Relaxed surfaces of Al2SnTe (I-42d)

Miller indices refer to the conventional cell with roughly a = 6.2 Å, c = 12.5 Å. A slab's termination, or an adsorbate's site, needn't be the most stable one. Unless it was free, the lattice is the bulk crystal's, which may come from another functional.

A (110) slab (12 Al, 6 Sn and 6 Te atoms), relaxed in r2SCAN:
24
Lattice="7.6478 0 0 -2.5723 7.2022 0 0 0 25.4415" pbc="T T F"
Sn -1.184 3.398 6.687
Te 3.817 0.039 7.209
Al 4.144 2.685 7.82
Al -0.967 5.819 7.785
Al -0.108 2.9 9.116
Te 7.59 0.077 9.371
Sn 2.397 3.697 9.505
Al 2.427 6.336 9.485
Te 6.253 3.657 11.514
Sn 3.774 0.075 11.637
Al 3.641 2.72 11.637
Al -1.311 6.413 11.671
Sn 7.598 0.075 13.804
Al -0.183 2.72 13.804
Al 2.513 6.413 13.77
Te 2.429 3.657 13.927
Sn 6.221 3.697 15.936
Al -1.397 6.336 15.956
Te 3.766 0.077 16.07
Al 3.716 2.9 16.326
Al 0.32 2.685 17.621
Al 2.857 5.819 17.657
Te -0.007 0.039 18.232
Sn 2.64 3.398 18.755

A (001) slab (8 Al, 4 Sn and 4 Te atoms), relaxed in r2SCAN:
16
Lattice="6.2303 0 0 0 6.2303 0 0 0 26.7828" pbc="T T F"
Sn 6.12 3.298 8.325
Te 3.347 6.027 8.864
Al 1.853 1.881 9.289
Al 4.923 1.657 10.206
Al 1.434 4.531 10.224
Sn 3.096 3.001 11.726
Te 0.002 6.183 11.948
Al 1.728 1.466 13.427
Al 4.502 4.581 13.356
Te 6.229 3.068 14.834
Sn 3.134 6.116 15.057
Al 4.796 1.416 16.559
Al 1.308 4.772 16.577
Al 4.377 4.996 17.494
Te 2.884 2.912 17.919
Sn 0.11 0.182 18.458

A (102) slab (20 Al, 10 Sn and 10 Te atoms), relaxed in r2SCAN:
40
Lattice="6.2303 0 0 0 17.6518 0 0 0 23.2539" pbc="T T F"
Sn 3.328 6.614 6.648
Sn 3.278 11.081 6.681
Te 3.105 15.495 7.238
Te 3.128 2.199 7.261
Al 2.103 8.872 7.602
Al 2.045 4.638 7.836
Al 1.855 13.06 7.766
Al 1.81 17.644 8.006
Al 4.478 11.066 9.081
Al 4.319 6.637 9.156
Te 6.12 8.803 9.302
Sn 6.044 13.194 9.404
Te 6.1 4.43 9.455
Al 4.623 15.416 9.488
Sn 6 0.009 9.59
Al 4.538 2.192 9.612
Sn 3.018 6.625 11.471
Te 2.988 11.046 11.531
Al 1.55 4.42 11.627
Al 1.426 8.761 11.57
Al 1.291 13.246 11.627
Al 1.426 0.08 11.684
Te 2.988 15.447 11.722
Sn 3.018 2.216 11.783
Al 4.538 6.649 13.642
Sn 6 8.831 13.664
Te 6.1 4.411 13.799
Al 4.623 11.076 13.766
Sn 6.044 13.299 13.85
Te 6.12 0.038 13.952
Al 4.319 2.204 14.098
Al 4.478 15.427 14.173
Al 1.81 8.848 15.248
Al 2.045 4.202 15.418
Al 1.855 13.433 15.488
Al 2.103 17.621 15.652
Te 3.128 6.642 15.993
Te 3.105 10.998 16.016
Sn 3.328 2.227 16.606
Sn 3.278 15.412 16.573

A (100) slab (32 Al, 16 Sn and 16 Te atoms), relaxed in r2SCAN:
64
Lattice="12.4605 0 0 0 12.5028 0 0 0 26.7405" pbc="T T F"
Al 1.072 6.789 7.721
Al 8.274 8.839 7.721
Al 11.354 5.432 7.971
Al 10.452 10.197 7.971
Te 5.459 3.761 8.645
Te 3.887 11.867 8.645
Te 9.447 0.049 8.664
Te 12.358 3.077 8.664
Sn 8.958 6.397 8.659
Sn 0.388 9.231 8.659
Sn 3.351 5.937 8.882
Sn 5.995 9.692 8.882
Al 10.903 7.814 10.071
Al 4.673 1.563 10.186
Al 7.536 4.701 10.175
Al 1.81 10.928 10.175
Al 1.462 4.537 10.301
Al 4.673 7.814 10.283
Al 7.883 11.092 10.301
Al 10.903 1.563 10.377
Sn 9.235 3.211 11.666
Sn 0.111 12.418 11.666
Sn 6.268 0.133 11.79
Sn 3.077 2.993 11.79
Te 12.401 6.23 11.834
Te 9.405 9.399 11.834
Te 6.181 6.314 11.949
Te 3.165 9.315 11.949
Al 1.546 1.452 13.251
Al 7.799 1.674 13.251
Al 10.643 4.735 13.34
Al 11.163 10.894 13.34
Al 4.412 4.642 13.4
Al 4.933 10.986 13.4
Al 1.569 7.703 13.49
Al 7.776 7.925 13.49
Te 9.395 0.062 14.792
Te 12.411 3.063 14.792
Te 6.171 3.148 14.906
Te 3.175 12.481 14.906
Sn 9.308 6.384 14.951
Sn 0.038 9.245 14.951
Sn 3.004 6.167 15.074
Sn 6.341 9.462 15.074
Al 7.693 4.84 16.44
Al 4.673 7.814 16.364
Al 1.653 10.788 16.44
Al 10.903 1.563 16.458
Al 1.306 4.676 16.566
Al 10.903 7.814 16.555
Al 8.04 10.952 16.566
Al 4.673 1.563 16.67
Sn 9.581 3.441 17.859
Sn 12.225 12.188 17.859
Sn 6.618 0.146 18.081
Sn 2.727 2.98 18.081
Te 11.689 5.616 18.096
Te 6.128 6.3 18.076
Te 3.217 9.328 18.076
Te 10.117 10.013 18.096
Al 5.124 3.945 18.77
Al 4.221 11.683 18.77
Al 2.044 0.538 19.019
Al 7.302 2.588 19.019

A (211) slab (16 Al, 8 Sn and 8 Te atoms), relaxed in r2SCAN with the first 12 atoms held:
32
Lattice="7.6478 0 0 0.0345 11.667 0 0 0 24.727" pbc="T T F"
Te 1.286 2.503 10.539
Al 6.345 3.364 10.971
Te 0.035 10.004 11.219
Al 5.093 10.921 11.514
Sn 6.396 5.837 11.899
Al 3.892 6.643 12.148
Sn 5.11 1.671 12.579
Al 2.606 2.421 12.965
Te 3.858 9.172 13.259
Al 1.269 10.033 13.69
Te 2.572 5.006 13.939
Al 7.631 5.923 14.233
Sn 7.577 11.052 6.9
Te 6.677 8.248 7.718
Al 5.497 0.607 8.12
Te 5.322 3.293 8.391
Al 4.255 8.468 8.69
Sn 3.63 10.911 9.254
Al 1.099 11.618 9.322
Al 3.083 4.175 9.476
Sn 2.578 6.728 9.784
Al 7.646 7.467 10.139
Sn 1.318 0.85 14.699
Al 6.452 1.671 14.901
Sn 7.511 8.404 15.278
Al 4.925 8.987 15.894
Te 6.62 4.131 15.996
Al 3.293 1.916 16.18
Al 3.974 4.603 16.344
Te 5.152 0.061 16.73
Al 1.868 7.812 16.854
Sn 4.135 7.035 17.819
